Relaxed structures from a DFT study of these cases:
- interstitial F in TiAl3 (I4/mmm)
- a neutral Al vacancy in TiAl3 (I4/mmm); the lowest of the inequivalent Al sites
- F trapped at a vacancy of Al in TiAl3 (I4/mmm); the lowest of the inequivalent Al sites
- a neutral Ti vacancy in TiAl3 (I4/mmm)
- F trapped at a vacancy of Ti in TiAl3 (I4/mmm)
- F migration by the interstitial mechanism in TiAl3 (I4/mmm)

They can include metastable forms, forms that only their symmetry keeps from distorting, and reference structures, such as a clean host or a free molecule. Many lattices were held, and may come from another functional. Learned potentials proposed many of the starting structures, and made any amorphous part.

A supercell (81 Al, 1 F and 27 Ti atoms), relaxed in r2SCAN:
109
Lattice="-11.4657 0 0 0 11.4657 0 5.7329 -5.7329 -12.8346" pbc="T T T"
Al -3.808 -3.824 -12.823
Ti -1.912 -1.905 -12.827
Ti 1.889 -1.888 -12.793
Al -3.813 0.004 -12.818
Al -0.007 0.007 -12.83
Ti -5.72 1.914 -12.825
Ti -1.911 1.91 -12.829
Ti 1.904 1.912 -12.827
Al -3.821 3.82 -12.822
Al -0.004 3.813 -12.818
Al 3.824 3.808 -12.824
Ti -1.914 5.72 -12.825
Al -0.025 -3.818 -12.742
Al 3.827 -3.827 -12.739
Al 3.817 0.025 -12.74
Al -5.728 -3.821 -10.689
Al -1.922 -3.822 -10.681
Al 1.903 -3.821 -10.672
Al -3.823 -1.909 -10.695
Al -0.007 -1.904 -10.684
Al 3.821 -1.904 -10.671
Al -5.729 0.003 -10.687
Al -1.914 0.001 -10.691
Al 1.904 0.007 -10.684
Al -3.82 1.912 -10.691
Al -0.001 1.913 -10.691
Al 3.822 1.922 -10.681
Al -5.731 3.821 -10.694
Al -1.912 3.82 -10.691
Al 1.909 3.823 -10.695
Al -3.822 5.73 -10.694
Al -0.003 5.729 -10.687
Al 3.821 5.728 -10.689
Ti -3.824 -3.822 -8.56
Ti -0.002 -3.821 -8.554
Ti 3.819 -3.82 -8.559
Al -5.734 -1.911 -8.553
Al -1.913 -1.912 -8.554
Ti -3.825 -0.003 -8.563
Ti -0.002 0.002 -8.552
Ti 3.82 0.002 -8.554
Al -5.735 1.91 -8.559
Al -1.913 1.912 -8.564
Al 1.911 1.913 -8.554
Ti -3.824 3.824 -8.56
Ti 0.002 3.825 -8.563
Ti 3.821 3.824 -8.56
Al -5.736 5.736 -8.563
Al -1.911 5.734 -8.559
Al 1.91 5.733 -8.553
Al 1.909 -1.909 -8.546
Al -7.646 -1.91 -6.426
Al -3.825 -1.915 -6.421
Al 0.005 -1.912 -6.421
Al -5.732 -0.005 -6.421
Al -1.915 -0.017 -6.434
Al 1.912 -0.005 -6.421
Al -7.648 1.907 -6.419
Al -3.828 1.895 -6.436
Al 0.016 1.914 -6.434
Al -5.761 3.827 -6.444
Al -1.896 3.828 -6.436
Al 1.914 3.825 -6.421
Al -7.649 5.739 -6.426
Al 0.005 5.732 -6.42
Al -3.827 5.761 -6.444
Al -5.74 7.649 -6.426
Al -1.907 7.648 -6.419
Al 1.909 7.646 -6.426
Al -3.874 3.873 -4.461
Ti -1.882 1.88 -4.368
Ti 1.911 -1.911 -4.285
Al -7.652 -0.009 -4.295
Al -3.839 -0.007 -4.261
Al 0.005 -0.005 -4.274
Ti -9.552 1.911 -4.28
Ti -5.752 1.902 -4.286
Al -7.642 3.824 -4.277
Al 0.005 3.838 -4.26
Ti -9.541 5.74 -4.284
Ti -5.755 5.755 -4.292
Ti -1.902 5.752 -4.286
Al -7.648 7.648 -4.294
Al -3.825 7.642 -4.277
Al 0.009 7.652 -4.295
Ti -5.741 9.541 -4.284
Ti -1.912 9.551 -4.28
F -2.584 2.586 -2.553
Al -5.816 -0.11 -2.151
Al 0.11 5.816 -2.151
Al -1.89 -0.099 -2.112
Al -9.53 -0.015 -2.14
Al -4.115 1.761 -2.054
Al -7.623 1.911 -2.129
Al 0.098 1.89 -2.111
Al -9.531 3.832 -2.139
Al -5.73 3.838 -2.147
Al -1.763 4.118 -2.051
Al -7.64 5.736 -2.137
Al -3.839 5.731 -2.147
Al -5.737 7.64 -2.137
Al -1.911 7.623 -2.129
Al -9.526 7.663 -2.138
Al -7.663 9.526 -2.138
Al -3.832 9.531 -2.139
Al 0.015 9.53 -2.14
Ti -3.827 0.001 -0.009
Ti 0.004 -0.004 -0.008
Ti -0.001 3.827 -0.009

A supercell (81 Al, 1 F and 27 Ti atoms), relaxed in r2SCAN:
109
Lattice="-11.4657 0 0 0 11.4657 0 5.7329 -5.7329 -12.8346" pbc="T T T"
Al -3.782 -3.827 -12.773
Al 0 -3.815 -12.832
Al 3.783 -3.827 -12.775
Ti -5.732 -1.887 -12.811
Ti -1.907 -1.904 -12.831
Ti 1.907 -1.905 -12.831
Al 0 -0.002 -12.832
Ti -1.909 1.9 -12.829
Ti 1.909 1.9 -12.828
Al -3.808 3.814 -12.821
Al 0 3.802 -12.822
Al 3.808 3.815 -12.82
Ti -5.732 5.721 -12.828
Ti -1.885 5.72 -12.811
Ti 1.883 5.72 -12.811
Al -5.733 -3.823 -10.679
Al -1.901 -3.824 -10.686
Al 1.901 -3.824 -10.687
Al -3.821 -1.906 -10.691
Al 0 -1.91 -10.697
Al 3.821 -1.907 -10.691
Al -5.733 0.007 -10.694
Al -1.911 0 -10.698
Al 1.911 0 -10.698
Al -3.824 1.909 -10.697
Al 0 1.906 -10.693
Al 3.824 1.908 -10.697
Al -5.733 3.82 -10.696
Al -1.911 3.814 -10.691
Al 1.911 3.815 -10.691
Al -3.815 5.728 -10.687
Al 0 5.723 -10.692
Al 3.815 5.729 -10.688
Al -5.733 -1.911 -8.554
Al -1.919 -1.92 -8.58
Al 1.918 -1.92 -8.58
Ti -3.824 -0.001 -8.558
Ti 0 -0.008 -8.569
Ti 3.823 0 -8.558
Al -5.733 1.909 -8.555
Al -1.917 1.911 -8.576
Al 1.916 1.911 -8.574
Ti -7.639 3.823 -8.561
Ti -3.826 3.823 -8.561
Ti -0.001 3.818 -8.555
Al -5.733 5.732 -8.559
Al -1.916 5.73 -8.559
Al 1.916 5.73 -8.559
Ti -7.639 7.641 -8.557
Ti -3.827 7.641 -8.556
Ti -0.001 7.633 -8.564
Al 0 -1.981 -6.502
Al 0.001 1.935 -6.479
Al -7.636 -1.914 -6.42
Al -3.829 -1.915 -6.42
Al -5.733 -0.004 -6.419
Al -1.929 -0.01 -6.449
Al 1.928 -0.01 -6.448
Al -7.633 1.91 -6.424
Al -3.834 1.909 -6.425
Al -5.733 3.824 -6.421
Al -1.936 3.829 -6.429
Al 1.937 3.829 -6.43
Al -7.632 5.737 -6.423
Al -3.834 5.736 -6.423
Al -0.001 5.752 -6.434
Al -5.733 7.645 -6.421
Al -1.931 7.635 -6.425
Al 1.931 7.635 -6.425
Al -0.001 -0.178 -4.596
Al 0 3.913 -4.392
Ti -5.733 -1.911 -4.275
Al -7.639 -0.003 -4.271
Al -3.827 -0.004 -4.269
Ti -9.491 1.93 -4.308
Ti -5.733 1.911 -4.271
Ti -1.977 1.93 -4.309
Al -7.628 3.843 -4.277
Al -3.838 3.842 -4.277
Ti -5.732 5.739 -4.276
Ti -9.544 5.755 -4.279
Ti -1.922 5.754 -4.279
Al -7.633 7.645 -4.276
Al -3.833 7.645 -4.275
Al 0 7.659 -4.279
Ti -9.528 9.543 -4.281
Ti -1.938 9.543 -4.281
F -0.005 1.32 -3.507
Al 0 9.606 -2.166
Al -9.467 -0.054 -2.064
Al -2 -0.056 -2.063
Al -5.733 0.007 -2.129
Al -7.653 1.923 -2.124
Al -3.813 1.922 -2.124
Al -9.569 3.824 -2.146
Al -5.733 3.825 -2.132
Al -1.897 3.824 -2.145
Al -7.651 5.732 -2.136
Al -3.814 5.733 -2.136
Al 0 5.752 -2.141
Al -5.733 7.623 -2.133
Al -9.559 7.661 -2.135
Al -1.907 7.662 -2.134
Al -7.612 9.532 -2.123
Al -3.855 9.531 -2.123
Al 0.003 1.929 -1.789
Al -9.555 5.738 -0.007
Al -1.911 5.738 -0.006
Ti 0 7.654 -0.001

A supercell (80 Al, 1 F and 27 Ti atoms), relaxed in r2SCAN:
108
Lattice="-11.4657 0 0 0 11.4657 0 5.7329 -5.7329 -12.8346" pbc="T T T"
Ti 2.017 -5.533 -12.833
Ti 2.025 -2.117 -12.833
Al -5.723 -3.822 -10.676
Al -1.919 -3.822 -10.695
Al -3.823 -1.903 -10.696
Al -0.001 -1.921 -10.689
Al -5.73 0.011 -10.696
Al -1.902 -0.004 -10.704
Al 1.913 -0.016 -10.691
Al -3.819 1.911 -10.703
Al 0.016 1.912 -10.707
Al 3.813 1.911 -10.702
Al -5.729 3.812 -10.696
Al -1.902 3.826 -10.705
Al 1.913 3.838 -10.692
Al -3.823 5.726 -10.696
Al -0.004 5.741 -10.689
Al 3.838 -1.89 -10.617
Al 3.834 5.714 -10.621
Al 1.86 -3.823 -10.538
Ti -3.822 -3.822 -8.557
Al -1.917 -1.906 -8.555
Ti -3.817 0.006 -8.562
Ti -0.001 0.001 -8.559
Ti 3.82 0.003 -8.551
Al -5.733 1.911 -8.565
Al -1.907 1.911 -8.562
Al 1.908 1.912 -8.556
Ti -3.818 3.816 -8.562
Ti -0.002 3.82 -8.559
Ti 3.82 3.82 -8.552
Al -1.916 5.728 -8.556
Ti -7.64 7.644 -8.55
Al -5.726 -1.906 -8.545
Al 1.903 -1.906 -8.516
Al -5.727 5.728 -8.548
Al 1.903 5.727 -8.515
Ti -0.018 7.643 -8.53
Al -7.644 -1.91 -6.411
Al -3.823 -1.911 -6.42
Al -0.001 -1.908 -6.41
Al -5.734 -0.002 -6.423
Al -1.911 0 -6.422
Al 1.909 0.001 -6.413
Al -7.645 1.911 -6.42
Al -3.825 1.911 -6.431
Al 0.001 1.911 -6.418
Al -5.734 3.824 -6.424
Al -1.911 3.823 -6.423
Al 1.91 3.822 -6.414
Al -7.644 5.733 -6.412
Al -3.824 5.734 -6.421
Al -0.001 5.731 -6.411
Al -5.731 7.644 -6.416
Al -1.912 7.644 -6.414
Al 1.908 7.644 -6.403
Ti -1.913 -1.913 -4.283
Al -7.649 -0.005 -4.278
Al -3.83 -0.006 -4.318
Al 0.005 -0.005 -4.286
Ti -5.751 1.911 -4.304
Ti -1.908 1.911 -4.284
Ti 1.91 1.911 -4.277
Al -7.65 3.827 -4.279
Al -3.83 3.827 -4.318
Al 0.007 3.827 -4.288
Ti -9.55 5.739 -4.272
Ti -5.733 5.734 -4.275
Ti -1.913 5.735 -4.283
Al -7.639 7.644 -4.272
Al -3.825 7.644 -4.278
Al 0 7.644 -4.269
Ti -9.551 9.549 -4.273
Ti -5.734 9.553 -4.275
Al -3.873 1.908 -2.295
Al -1.897 -0.02 -2.212
Al 0.01 1.911 -2.159
Al -1.895 3.844 -2.217
Al -9.556 -0.007 -2.139
Al -5.737 0.008 -2.145
Al -7.651 1.911 -2.139
Al -9.556 3.83 -2.139
Al -5.734 3.812 -2.146
Al -7.634 5.729 -2.13
Al -3.82 5.717 -2.143
Al 0.003 5.743 -2.138
Al -9.552 7.644 -2.131
Al -5.717 7.644 -2.127
Al -1.92 7.644 -2.132
Al 0.003 9.545 -2.139
Al -7.634 9.558 -2.13
Al -3.82 9.57 -2.142
Ti -7.657 0.005 0
Ti -0.023 0.009 0
Al -9.594 1.911 0.001
Al -5.772 1.911 0.001
F -2.46 1.933 0
Ti -7.658 3.818 0
Ti -0.027 3.813 0
Al -9.551 5.742 0
Al -5.697 5.699 0.001
Al -1.926 5.688 0
Ti -7.62 7.643 0
Ti -3.807 7.644 0
Ti -0.024 7.644 0
Al -9.551 9.546 0
Al -5.698 9.589 0.001
Al -1.925 9.6 0.001

A supercell (80 Al, 1 F and 27 Ti atoms), relaxed in r2SCAN:
108
Lattice="-11.4657 0 0 0 11.4657 0 5.7329 -5.7329 -12.8346" pbc="T T T"
Ti 1.934 -5.667 -12.814
Al -0.064 -3.822 -12.803
Ti 1.933 -1.974 -12.813
Ti -1.935 -1.908 -12.83
Al -3.814 0.018 -12.83
Al 0.005 -0.006 -12.831
Ti -1.896 1.91 -12.831
Ti 1.922 1.911 -12.832
Al -3.813 3.804 -12.831
Al 0.006 3.828 -12.832
Ti -1.936 5.729 -12.83
Al -5.738 -3.822 -10.716
Al -1.926 -3.821 -10.69
Al -3.825 -1.904 -10.696
Al -0.011 -1.906 -10.684
Al 3.82 -1.912 -10.679
Al -5.735 0.007 -10.694
Al -1.911 0.004 -10.691
Al 1.913 -0.003 -10.686
Al -3.824 1.911 -10.693
Al 0.007 1.912 -10.694
Al 3.817 1.912 -10.694
Al -5.735 3.815 -10.694
Al -1.91 3.818 -10.692
Al 1.912 3.826 -10.688
Al -3.826 5.727 -10.695
Al -0.011 5.728 -10.685
Al 3.82 5.734 -10.68
Al 1.86 -3.822 -10.596
Ti -3.825 -3.822 -8.559
Al -5.733 -1.911 -8.566
Al -1.917 -1.907 -8.554
Ti -7.643 -0.002 -8.556
Ti -3.821 0.004 -8.554
Ti -0.003 0.005 -8.55
Al -5.734 1.911 -8.562
Al 1.913 1.912 -8.555
Ti -3.821 3.818 -8.554
Ti -0.003 3.817 -8.551
Ti 3.823 3.825 -8.556
Al -5.732 5.734 -8.566
Al -1.916 5.729 -8.554
Ti -7.642 7.644 -8.553
Al 1.907 -1.907 -8.536
Al -1.91 1.911 -8.547
Al 1.907 5.73 -8.537
Ti -0.01 7.644 -8.54
Al -7.638 -1.909 -6.417
Al -3.824 -1.911 -6.418
Al 0.006 -1.909 -6.417
Al -5.73 0.002 -6.417
Al -1.91 -0.003 -6.415
Al 1.916 0.002 -6.416
Al -7.642 1.911 -6.417
Al -3.821 1.912 -6.416
Al 0.001 1.911 -6.414
Al -5.731 3.82 -6.417
Al -1.91 3.826 -6.415
Al 1.916 3.821 -6.416
Al -7.638 5.732 -6.417
Al -3.824 5.735 -6.419
Al 0.006 5.732 -6.417
Al -5.729 7.644 -6.422
Al -1.907 7.644 -6.416
Al 1.918 7.644 -6.413
Ti -5.726 -1.902 -4.271
Al -7.639 0.004 -4.274
Al -3.812 -0.008 -4.287
Al 0.014 -0.011 -4.292
Ti -5.734 1.912 -4.286
Ti -1.902 1.911 -4.258
Ti 1.909 1.911 -4.274
Al -7.639 3.819 -4.274
Al -3.812 3.831 -4.286
Al 0.014 3.833 -4.293
Ti -9.537 5.738 -4.278
Ti -5.726 5.725 -4.271
Ti -1.903 5.751 -4.292
Al -7.628 7.645 -4.279
Al -3.827 7.645 -4.278
Al 0.018 7.644 -4.281
Ti -1.903 9.537 -4.292
Ti -9.537 9.55 -4.279
Al -1.849 -0.088 -2.217
Al -3.766 1.911 -2.217
Al -1.848 3.91 -2.218
Al -9.555 -0.006 -2.139
Al -5.708 0.034 -2.112
Al -7.652 1.911 -2.134
Al -0.007 1.911 -2.134
Al -9.555 3.828 -2.139
Al -5.708 3.789 -2.113
Al -7.627 5.722 -2.133
Al -3.825 5.721 -2.136
Al 0.03 5.768 -2.145
Al -9.524 7.644 -2.14
Al -5.723 7.644 -2.134
Al -1.918 7.644 -2.138
Al 0.029 9.52 -2.145
Al -7.627 9.567 -2.133
Al -3.826 9.567 -2.135
F -2.805 1.907 -0.515
Al -9.599 1.911 -0.003
Ti -11.46 3.844 -0.001
Al -1.917 5.698 -0.002
Ti -0.015 7.645 0.001
Al -1.918 9.591 -0.002
Ti -11.457 11.442 -0.001

A supercell (80 Al, 1 F and 27 Ti atoms), relaxed in r2SCAN:
108
Lattice="-11.4657 0 0 0 11.4657 0 5.7329 -5.7329 -12.8346" pbc="T T T"
Al -3.883 -3.861 -12.812
Ti 3.911 -3.91 -12.768
Al -0.023 -3.813 -12.831
Ti -1.921 -1.905 -12.83
Ti 1.894 -1.895 -12.824
Ti -5.699 -1.843 -12.822
Al -3.805 0.029 -12.829
Al -0.008 0.008 -12.83
Al 3.812 0.023 -12.831
Ti -1.927 1.927 -12.833
Ti 1.904 1.92 -12.83
Al -0.029 3.805 -12.829
Al 3.861 3.882 -12.811
Ti 1.843 5.699 -12.822
Al -5.699 -3.778 -10.677
Al -1.916 -3.81 -10.698
Al 1.891 -3.82 -10.725
Al -3.802 -1.88 -10.691
Al -0.009 -1.903 -10.689
Al 3.82 -1.891 -10.725
Al -5.73 0.022 -10.688
Al -1.91 0.012 -10.686
Al 1.902 0.009 -10.689
Al -3.812 1.918 -10.701
Al -0.013 1.909 -10.686
Al 3.81 1.915 -10.698
Al -5.726 3.78 -10.683
Al -1.919 3.812 -10.701
Al 1.879 3.802 -10.69
Al -3.781 5.726 -10.683
Al -0.022 5.729 -10.688
Al 3.777 5.698 -10.678
Ti -3.83 -3.821 -8.572
Ti 0.004 -3.818 -8.559
Ti 3.822 -3.822 -8.595
Al -5.731 -1.902 -8.57
Al -1.911 -1.911 -8.551
Al 1.909 -1.909 -8.567
Ti 3.818 -0.005 -8.559
Al -5.736 1.909 -8.565
Al 1.911 1.911 -8.551
Ti -3.825 3.825 -8.562
Ti 3.821 3.83 -8.572
Al -5.733 5.733 -8.582
Al -1.909 5.735 -8.565
Al 1.902 5.73 -8.57
Ti -3.817 0.006 -8.543
Ti -0.003 0.003 -8.542
Al -1.913 1.912 -8.545
Ti -0.006 3.816 -8.543
Al -7.641 -1.909 -6.425
Al -3.825 -1.912 -6.417
Al 0 -1.909 -6.415
Al -5.734 0.001 -6.424
Al -1.906 0 -6.41
Al 1.909 -0.001 -6.415
Al -7.64 1.91 -6.419
Al -3.824 1.913 -6.412
Al -0.001 1.906 -6.41
Al -5.731 3.824 -6.42
Al -1.914 3.824 -6.412
Al 1.912 3.825 -6.418
Al -7.64 5.732 -6.43
Al -3.825 5.731 -6.42
Al -0.001 5.733 -6.424
Al -5.732 7.639 -6.43
Al -1.91 7.64 -6.419
Al 1.908 7.641 -6.425
Al -7.622 0 -4.291
Al -3.842 -0.007 -4.307
Al -0.001 0.001 -4.27
Ti -5.718 1.917 -4.274
Al -7.638 3.818 -4.283
Al -3.82 3.82 -4.259
Al 0.006 3.841 -4.307
Ti -9.54 5.734 -4.295
Ti -5.728 5.728 -4.289
Ti -1.917 5.717 -4.274
Al -7.639 7.638 -4.297
Al -3.818 7.638 -4.283
Al -0.001 7.621 -4.291
Ti -5.735 9.539 -4.295
Ti -9.555 9.555 -4.266
Ti -9.563 1.904 -4.246
Ti -1.912 1.911 -4.25
Ti -1.904 9.563 -4.246
Al -2.036 -0.054 -2.191
Al -9.422 -0.018 -2.191
Al 0.054 2.037 -2.191
Al 0.018 9.421 -2.191
Al -5.745 -0.003 -2.147
Al -7.63 1.937 -2.131
Al -3.817 1.91 -2.081
Al -5.728 3.824 -2.137
Al -1.911 3.817 -2.081
Al -9.512 3.858 -2.124
Al -7.63 5.737 -2.145
Al -3.825 5.727 -2.137
Al 0.002 5.744 -2.147
Al -9.523 7.623 -2.14
Al -5.737 7.63 -2.145
Al -1.937 7.63 -2.131
Al -7.623 9.523 -2.14
Al -3.858 9.512 -2.124
F -0.547 0.545 -1.107
Ti -7.647 0.003 -0.006
Ti -0.004 7.646 -0.006
Al -9.656 9.656 -0.021

A supercell (81 Al, 1 F and 26 Ti atoms), relaxed in r2SCAN:
108
Lattice="-11.4657 0 0 0 11.4657 0 5.7329 -5.7329 -12.8346" pbc="T T T"
Ti -1.873 -5.723 -12.823
Al -3.86 -3.867 -12.817
Al 0.009 -3.813 -12.831
Ti -1.908 -1.905 -12.832
Al -3.82 -0.003 -12.831
Al 0.004 -0.003 -12.831
Al 3.814 -0.009 -12.831
Ti -1.911 1.911 -12.823
Ti 1.905 1.908 -12.832
Ti 5.724 1.874 -12.823
Al 0.003 3.82 -12.831
Al 3.867 3.861 -12.817
Al -3.864 3.865 -12.703
Al -5.733 -3.79 -10.69
Al -1.896 -3.81 -10.7
Al 1.917 -3.817 -10.707
Al -3.814 -1.908 -10.702
Al 0.006 -1.911 -10.692
Al 3.817 -1.917 -10.707
Al -5.736 -0.006 -10.692
Al -1.904 -0.006 -10.691
Al 1.911 -0.006 -10.692
Al -3.809 1.887 -10.685
Al 0.006 1.904 -10.691
Al 3.81 1.896 -10.7
Al -5.738 3.774 -10.689
Al -1.887 3.81 -10.685
Al 1.908 3.814 -10.702
Al -3.774 5.738 -10.69
Al 0.006 5.736 -10.692
Al 3.79 5.733 -10.69
Ti -3.824 -3.826 -8.57
Ti 0.002 -3.818 -8.552
Ti 3.825 -3.824 -8.567
Al -5.734 -1.91 -8.569
Al -1.912 -1.912 -8.555
Al 1.913 -1.913 -8.558
Ti 3.818 -0.001 -8.552
Al -5.733 1.904 -8.565
Al -1.909 1.909 -8.551
Al 1.913 1.912 -8.555
Ti -3.824 3.824 -8.568
Ti 3.826 3.824 -8.57
Al -5.733 5.733 -8.598
Al -1.904 5.734 -8.565
Al 1.91 5.734 -8.569
Ti -3.819 -0.002 -8.549
Ti 0.001 -0.001 -8.546
Ti 0.002 3.819 -8.549
Al -7.644 -1.911 -6.42
Al -3.828 -1.906 -6.419
Al -0.001 -1.907 -6.42
Al -5.736 0.001 -6.426
Al -1.91 0.001 -6.414
Al 1.907 0.002 -6.42
Al -7.644 1.916 -6.419
Al -3.829 1.912 -6.42
Al -0.001 1.91 -6.414
Al -5.737 3.83 -6.425
Al -1.912 3.829 -6.42
Al 1.907 3.828 -6.419
Al -7.644 5.737 -6.424
Al -3.83 5.737 -6.425
Al -0.001 5.736 -6.426
Al -5.737 7.644 -6.424
Al -1.916 7.644 -6.419
Al 1.912 7.644 -6.42
Ti -5.745 -1.913 -4.284
Ti -1.91 -1.899 -4.254
Ti 1.909 -1.909 -4.277
Al -7.632 0.007 -4.315
Al -3.848 0.006 -4.295
Al -0.002 0.002 -4.288
Ti -5.739 1.927 -4.29
Ti -1.914 1.915 -4.264
Ti 1.899 1.91 -4.254
Al -7.65 3.83 -4.283
Al -3.832 3.832 -4.286
Al -0.005 3.849 -4.295
Ti -5.742 5.742 -4.288
Ti -1.927 5.74 -4.29
Ti 1.914 5.745 -4.284
Al -7.649 7.65 -4.27
Al -0.006 7.632 -4.314
Al -3.83 7.65 -4.283
Al -9.442 0.043 -2.191
Al -2.05 0.02 -2.195
Al -0.02 2.051 -2.195
Al -0.042 9.443 -2.19
Al -5.737 0.002 -2.147
Al -7.625 1.948 -2.12
Al -3.852 1.945 -2.138
Al -9.533 3.846 -2.128
Al -5.739 3.84 -2.144
Al -1.944 3.853 -2.138
Al -7.647 5.748 -2.138
Al -3.84 5.739 -2.144
Al -0.001 5.737 -2.147
Al -5.747 7.647 -2.138
Al -1.947 7.625 -2.12
Al -9.562 7.661 -2.11
Al -3.846 9.533 -2.128
Al -7.661 9.562 -2.11
F 0.507 -0.508 -1.192
Ti -3.824 0.002 -0.008
Al -1.81 1.811 -0.029
Ti -3.808 3.808 -0.002
Ti -0.001 3.825 -0.008
